Relaxed structures: Cmcm CrB(010) on Fm-3m YSb(100)

9 cells of CrB(010) on 4 of YSb(100), with [100] along [011]; the film is strained by +0.7% and +0.5% in the plane and −0.1% along its normal. The learned potential PET-MAD placed the film on the substrate, for up to three pairs of terminations. DFT then relaxed up to 6 Å on each side of the interface, with the rest of the substrate held and the rest of the film rigid, and the same atoms of each slab alone.

The interface (54 B, 54 Cr, 16 Sb and 16 Y atoms), relaxed in r2SCAN+rVV10:
140
Lattice="8.7574 0 0 0 8.7574 0 0 0 35.84" pbc="T T F"
Sb 4.376 0.008 7.103
Sb 8.755 0.008 7.103
Sb 4.376 4.386 7.103
Sb 8.755 4.386 7.103
Y 2.186 2.198 7.352
Y 6.564 2.198 7.352
Y 2.186 6.577 7.352
Y 6.564 6.577 7.352
Y 0.001 0.006 10.261
Y 4.379 0.006 10.261
Sb 2.188 2.196 10.341
Sb 6.567 2.196 10.341
Y 0.001 4.385 10.261
Y 4.379 4.385 10.261
Sb 2.188 6.575 10.341
Sb 6.567 6.575 10.341
Y 2.189 6.569 13.312
Sb 4.397 0.018 13.389
Sb 8.738 0.018 13.388
Y 2.189 2.189 13.43
Y 6.567 2.19 13.406
Sb 4.396 4.361 13.388
Sb 8.738 4.361 13.388
Y 6.567 6.568 13.426
Sb 2.188 6.563 16.196
Y 0.133 4.507 16.506
Y 4.245 4.508 16.507
Y 0.132 8.618 16.506
Y 4.245 8.617 16.506
Sb 2.189 2.183 16.585
Sb 6.568 6.562 16.578
Sb 6.568 2.183 17.029
Cr 2.189 6.56 18.829
Cr 2.189 0.78 18.915
Cr 2.189 3.583 18.915
Cr 5.174 6.56 18.92
Cr 7.962 6.56 18.92
Cr 5.175 0.786 19.045
Cr 7.961 0.786 19.045
Cr 5.175 3.577 19.045
Cr 7.961 3.578 19.045
B 0.708 5.08 19.341
B 3.671 5.08 19.341
B 0.708 8.04 19.342
B 3.671 8.04 19.341
B 0.717 2.182 19.505
B 3.661 2.182 19.505
B 6.568 5.082 19.528
B 6.568 8.038 19.528
B 6.568 2.182 19.67
B 0.738 6.56 20.386
B 3.64 6.56 20.386
B 0.746 0.7 20.476
B 3.632 0.7 20.476
B 0.746 3.663 20.476
B 3.632 3.663 20.476
B 6.568 6.56 20.506
B 6.568 0.702 20.605
B 6.568 3.661 20.605
Cr 2.189 2.181 21.149
Cr 2.189 5.126 21.107
Cr 2.189 7.995 21.107
Cr 5.06 2.181 21.2
Cr 8.075 2.181 21.2
Cr 5.073 5.125 21.153
Cr 8.062 5.125 21.152
Cr 5.073 7.996 21.152
Cr 8.062 7.996 21.152
Cr 0.737 6.56 22.734
Cr 3.641 6.56 22.734
Cr 0.737 0.717 22.756
Cr 3.642 0.717 22.756
Cr 6.568 0.715 22.783
Cr 0.737 3.647 22.756
Cr 3.642 3.646 22.756
Cr 6.568 3.648 22.783
Cr 6.568 6.56 22.758
B 2.189 2.182 23.389
B 5.108 2.182 23.389
B 8.027 2.182 23.389
B 2.189 5.101 23.389
B 5.108 5.101 23.389
B 8.027 5.101 23.389
B 2.189 8.02 23.389
B 5.108 8.02 23.389
B 8.027 8.02 23.389
B 2.189 0.722 24.405
B 5.108 0.722 24.405
B 8.027 0.722 24.405
B 2.189 3.641 24.405
B 5.108 3.641 24.405
B 8.027 3.641 24.405
B 2.189 6.56 24.405
B 5.108 6.56 24.405
B 8.027 6.56 24.405
Cr 0.731 2.182 25.023
Cr 3.651 2.182 25.023
Cr 6.57 2.182 25.023
Cr 0.731 5.102 25.023
Cr 3.651 5.102 25.023
Cr 6.57 5.102 25.023
Cr 0.731 8.021 25.023
Cr 3.651 8.021 25.023
Cr 6.57 8.021 25.023
Cr 2.19 0.722 26.627
Cr 5.109 0.722 26.627
Cr 8.029 0.722 26.627
Cr 2.19 3.641 26.627
Cr 5.109 3.641 26.627
Cr 8.029 3.641 26.627
Cr 2.19 6.56 26.627
Cr 5.109 6.56 26.627
Cr 8.029 6.56 26.627
B 0.729 2.182 27.265
B 3.648 2.182 27.265
B 6.567 2.182 27.265
B 0.729 5.101 27.265
B 3.648 5.101 27.265
B 6.567 5.101 27.265
B 0.729 8.02 27.265
B 3.648 8.02 27.265
B 6.567 8.02 27.265
B 0.731 0.722 28.35
B 3.65 0.722 28.35
B 6.569 0.722 28.35
B 0.731 3.641 28.35
B 3.65 3.641 28.35
B 6.569 3.641 28.35
B 0.731 6.56 28.35
B 3.65 6.56 28.35
B 6.569 6.56 28.35
Cr 2.19 2.182 28.775
Cr 5.109 2.182 28.775
Cr 8.028 2.182 28.775
Cr 2.19 5.101 28.775
Cr 5.109 5.101 28.775
Cr 8.028 5.101 28.775
Cr 2.19 8.02 28.775
Cr 5.109 8.02 28.775
Cr 8.028 8.02 28.775

The strained slab of Cmcm CrB(010) alone (54 B and 54 Cr atoms), relaxed in r2SCAN+rVV10:
108
Lattice="8.7574 0 0 0 8.7574 0 0 0 23.04" pbc="T T F"
Cr 2.186 0.718 6.637
Cr 5.105 0.718 6.637
Cr 8.025 0.718 6.637
Cr 2.186 3.637 6.637
Cr 5.105 3.637 6.637
Cr 8.025 3.637 6.637
Cr 2.186 6.556 6.637
Cr 5.105 6.556 6.637
Cr 8.025 6.556 6.637
B 0.727 2.178 7.043
B 3.646 2.178 7.043
B 6.565 2.178 7.043
B 0.727 5.097 7.043
B 3.646 5.097 7.043
B 6.565 5.097 7.043
B 0.727 8.016 7.043
B 3.646 8.016 7.043
B 6.565 8.016 7.043
B 0.727 0.718 8.118
B 3.646 0.718 8.118
B 6.565 0.718 8.118
B 0.727 3.637 8.118
B 3.646 3.637 8.118
B 6.565 3.637 8.118
B 0.727 6.556 8.118
B 3.646 6.556 8.118
B 6.565 6.556 8.118
Cr 2.186 2.178 8.783
Cr 5.105 2.178 8.783
Cr 8.024 2.178 8.783
Cr 2.186 5.097 8.783
Cr 5.105 5.097 8.783
Cr 8.024 5.097 8.783
Cr 2.186 8.016 8.783
Cr 5.105 8.016 8.783
Cr 8.024 8.016 8.783
Cr 0.727 0.718 10.383
Cr 3.646 0.718 10.383
Cr 6.565 0.718 10.383
Cr 0.727 3.637 10.383
Cr 3.646 3.637 10.383
Cr 6.565 3.637 10.383
Cr 0.727 6.556 10.383
Cr 3.646 6.556 10.383
Cr 6.565 6.556 10.383
B 2.186 2.177 11.014
B 5.106 2.177 11.014
B 8.025 2.177 11.014
B 2.186 5.096 11.014
B 5.106 5.096 11.014
B 8.025 5.096 11.014
B 2.186 8.016 11.014
B 5.106 8.016 11.014
B 8.025 8.016 11.014
B 2.186 0.718 12.03
B 5.105 0.718 12.03
B 8.024 0.718 12.03
B 2.186 3.637 12.03
B 5.105 3.637 12.03
B 8.024 3.637 12.03
B 2.186 6.556 12.03
B 5.105 6.556 12.03
B 8.024 6.556 12.03
Cr 0.729 2.178 12.647
Cr 3.648 2.178 12.647
Cr 6.567 2.178 12.647
Cr 0.729 5.098 12.647
Cr 3.648 5.098 12.647
Cr 6.567 5.098 12.647
Cr 0.729 8.017 12.647
Cr 3.648 8.017 12.647
Cr 6.567 8.017 12.647
Cr 2.188 0.718 14.252
Cr 5.107 0.718 14.252
Cr 8.026 0.718 14.252
Cr 2.188 3.637 14.252
Cr 5.107 3.637 14.252
Cr 8.026 3.637 14.252
Cr 2.188 6.556 14.252
Cr 5.107 6.556 14.252
Cr 8.026 6.556 14.252
B 0.726 2.177 14.89
B 3.646 2.177 14.89
B 6.565 2.177 14.89
B 0.726 5.097 14.89
B 3.646 5.097 14.89
B 6.565 5.097 14.89
B 0.726 8.016 14.89
B 3.646 8.016 14.89
B 6.565 8.016 14.89
B 0.728 0.718 15.975
B 3.647 0.718 15.975
B 6.566 0.718 15.975
B 0.728 3.637 15.975
B 3.647 3.637 15.975
B 6.566 3.637 15.975
B 0.728 6.556 15.975
B 3.647 6.556 15.975
B 6.566 6.556 15.975
Cr 2.187 2.178 16.4
Cr 5.106 2.178 16.4
Cr 8.025 2.178 16.4
Cr 2.187 5.097 16.4
Cr 5.106 5.097 16.4
Cr 8.025 5.097 16.4
Cr 2.187 8.016 16.4
Cr 5.106 8.016 16.4
Cr 8.025 8.016 16.4

The interface (54 B, 54 Cr, 16 Sb and 16 Y atoms), relaxed in r2SCAN+rVV10:
140
Lattice="8.7574 0 0 0 8.7574 0 0 0 35.84" pbc="T T F"
Sb 4.376 0.008 7.026
Sb 8.755 0.008 7.026
Sb 4.376 4.386 7.026
Sb 8.755 4.386 7.026
Y 2.186 2.198 7.274
Y 6.564 2.198 7.274
Y 2.186 6.577 7.274
Y 6.564 6.577 7.274
Y 0.001 0.006 10.184
Y 4.379 0.006 10.184
Y 0.001 4.385 10.184
Y 4.379 4.385 10.184
Sb 2.188 2.196 10.264
Sb 6.567 2.196 10.264
Sb 2.188 6.575 10.264
Sb 6.567 6.575 10.264
Sb 0.017 0.02 13.326
Sb 4.396 0.007 13.26
Y 2.199 2.189 13.31
Y 6.591 2.189 13.309
Sb 0.018 4.359 13.326
Sb 4.396 4.371 13.259
Y 2.196 6.568 13.324
Y 6.599 6.568 13.323
Y 4.423 4.669 16.291
Y 4.423 8.451 16.29
Sb 2.019 6.559 16.398
Sb 6.83 6.56 16.394
Y 0.041 0.227 16.464
Sb 2.571 2.181 16.492
Sb 6.278 2.181 16.5
Y 0.041 4.135 16.464
B 1.355 2.176 18.483
B 7.522 2.176 18.476
B 1.498 5.075 18.621
B 7.372 5.078 18.625
B 1.498 8.034 18.618
B 7.372 8.031 18.622
B 4.435 2.176 18.664
B 4.436 5.059 18.721
B 4.436 8.05 18.72
Cr 2.979 6.555 18.948
Cr 5.892 6.555 18.946
Cr 2.938 0.759 18.971
Cr 5.932 0.757 18.971
Cr 2.938 3.594 18.971
Cr 5.932 3.596 18.971
Cr 0.057 6.554 19.029
Cr 0.058 0.675 19.194
Cr 0.058 3.677 19.195
Cr 1.52 2.175 20.713
Cr 4.44 2.175 20.736
Cr 7.361 2.175 20.711
Cr 1.518 5.106 20.744
Cr 4.438 5.085 20.736
Cr 7.362 5.104 20.743
Cr 1.518 8.002 20.743
Cr 4.438 8.023 20.735
Cr 7.362 8.004 20.742
B 2.984 0.715 21.313
B 5.895 0.715 21.312
B 2.984 3.636 21.313
B 5.895 3.636 21.312
B 0.061 6.554 21.337
B 2.986 6.554 21.309
B 5.893 6.554 21.308
B 0.061 0.708 21.359
B 0.061 3.643 21.36
B 2.984 2.175 22.334
B 5.897 2.175 22.333
B 2.985 5.094 22.343
B 5.895 5.095 22.341
B 2.985 8.014 22.343
B 5.895 8.014 22.341
B 0.061 2.175 22.351
B 0.061 5.101 22.36
B 0.061 8.007 22.36
Cr 1.528 0.719 22.973
Cr 4.441 0.714 22.977
Cr 7.352 0.719 22.973
Cr 1.528 3.632 22.973
Cr 4.441 3.636 22.977
Cr 7.352 3.632 22.973
Cr 1.527 6.554 22.98
Cr 4.44 6.554 22.971
Cr 7.353 6.554 22.98
Cr 0.062 2.175 24.601
Cr 2.981 2.175 24.601
Cr 5.9 2.175 24.601
Cr 0.062 5.094 24.601
Cr 2.981 5.094 24.601
Cr 5.9 5.094 24.601
Cr 0.062 8.013 24.601
Cr 2.981 8.013 24.601
Cr 5.9 8.013 24.601
B 1.521 0.716 25.214
B 4.44 0.716 25.214
B 7.359 0.716 25.214
B 1.521 3.635 25.214
B 4.44 3.635 25.214
B 7.359 3.635 25.214
B 1.521 6.554 25.214
B 4.44 6.554 25.214
B 7.359 6.554 25.214
B 1.521 2.175 26.273
B 4.44 2.175 26.273
B 7.359 2.175 26.273
B 1.521 5.094 26.273
B 4.44 5.094 26.273
B 7.359 5.094 26.273
B 1.521 8.013 26.273
B 4.44 8.013 26.273
B 7.359 8.013 26.273
Cr 0.062 0.715 26.818
Cr 2.982 0.715 26.818
Cr 5.901 0.715 26.818
Cr 0.062 3.634 26.818
Cr 2.982 3.634 26.818
Cr 5.901 3.634 26.818
Cr 0.062 6.553 26.818
Cr 2.982 6.553 26.818
Cr 5.901 6.553 26.818
Cr 1.522 2.176 28.546
Cr 4.441 2.176 28.546
Cr 7.36 2.176 28.546
Cr 1.522 5.095 28.546
Cr 4.441 5.095 28.546
Cr 7.36 5.095 28.546
Cr 1.522 8.014 28.546
Cr 4.441 8.014 28.546
Cr 7.36 8.014 28.546
B 0.062 0.717 28.89
B 2.981 0.717 28.89
B 5.9 0.717 28.89
B 0.062 3.636 28.89
B 2.981 3.636 28.89
B 5.9 3.636 28.89
B 0.062 6.555 28.89
B 2.981 6.555 28.89
B 5.9 6.555 28.89

The strained slab of Cmcm CrB(010) alone (54 B and 54 Cr atoms), relaxed in r2SCAN+rVV10:
108
Lattice="8.7574 0 0 0 8.7574 0 0 0 24" pbc="T T F"
B 1.542 2.171 6.834
B 4.461 2.171 6.834
B 7.38 2.171 6.834
B 1.542 5.09 6.834
B 4.461 5.09 6.834
B 7.38 5.09 6.834
B 1.542 8.009 6.834
B 4.461 8.009 6.834
B 7.38 8.009 6.834
Cr 0.083 0.711 7.258
Cr 3.002 0.711 7.258
Cr 5.921 0.711 7.258
Cr 0.083 3.63 7.258
Cr 3.002 3.63 7.258
Cr 5.921 3.63 7.258
Cr 0.083 6.549 7.258
Cr 3.002 6.549 7.258
Cr 5.921 6.549 7.258
Cr 1.542 2.17 8.941
Cr 4.462 2.17 8.941
Cr 7.381 2.17 8.941
Cr 1.542 5.09 8.941
Cr 4.462 5.09 8.941
Cr 7.381 5.09 8.941
Cr 1.542 8.009 8.941
Cr 4.462 8.009 8.941
Cr 7.381 8.009 8.941
B 0.083 0.711 9.536
B 3.002 0.711 9.536
B 5.921 0.711 9.536
B 0.083 3.63 9.536
B 3.002 3.63 9.536
B 5.921 3.63 9.536
B 0.083 6.549 9.536
B 3.002 6.549 9.536
B 5.921 6.549 9.536
B 0.083 2.17 10.558
B 3.002 2.17 10.558
B 5.921 2.17 10.558
B 0.083 5.09 10.558
B 3.002 5.09 10.558
B 5.921 5.09 10.558
B 0.083 8.009 10.558
B 3.002 8.009 10.558
B 5.921 8.009 10.558
Cr 1.542 0.711 11.179
Cr 4.462 0.711 11.179
Cr 7.381 0.711 11.179
Cr 1.542 3.63 11.179
Cr 4.462 3.63 11.179
Cr 7.381 3.63 11.179
Cr 1.542 6.549 11.179
Cr 4.462 6.549 11.179
Cr 7.381 6.549 11.179
Cr 0.083 2.17 12.809
Cr 3.002 2.17 12.809
Cr 5.921 2.17 12.809
Cr 0.083 5.089 12.809
Cr 3.002 5.089 12.809
Cr 5.921 5.089 12.809
Cr 0.083 8.008 12.809
Cr 3.002 8.008 12.809
Cr 5.921 8.008 12.809
B 1.542 0.711 13.422
B 4.461 0.711 13.422
B 7.38 0.711 13.422
B 1.542 3.63 13.422
B 4.461 3.63 13.422
B 7.38 3.63 13.422
B 1.542 6.549 13.422
B 4.461 6.549 13.422
B 7.38 6.549 13.422
B 1.542 2.17 14.481
B 4.461 2.17 14.481
B 7.38 2.17 14.481
B 1.542 5.089 14.481
B 4.461 5.089 14.481
B 7.38 5.089 14.481
B 1.542 8.008 14.481
B 4.461 8.008 14.481
B 7.38 8.008 14.481
Cr 0.084 0.71 15.026
Cr 3.003 0.71 15.026
Cr 5.922 0.71 15.026
Cr 0.084 3.629 15.026
Cr 3.003 3.629 15.026
Cr 5.922 3.629 15.026
Cr 0.084 6.548 15.026
Cr 3.003 6.548 15.026
Cr 5.922 6.548 15.026
Cr 1.543 2.171 16.754
Cr 4.462 2.171 16.754
Cr 7.381 2.171 16.754
Cr 1.543 5.09 16.754
Cr 4.462 5.09 16.754
Cr 7.381 5.09 16.754
Cr 1.543 8.01 16.754
Cr 4.462 8.01 16.754
Cr 7.381 8.01 16.754
B 0.083 0.712 17.098
B 3.002 0.712 17.098
B 5.921 0.712 17.098
B 0.083 3.631 17.098
B 3.002 3.631 17.098
B 5.921 3.631 17.098
B 0.083 6.55 17.098
B 3.002 6.55 17.098
B 5.921 6.55 17.098
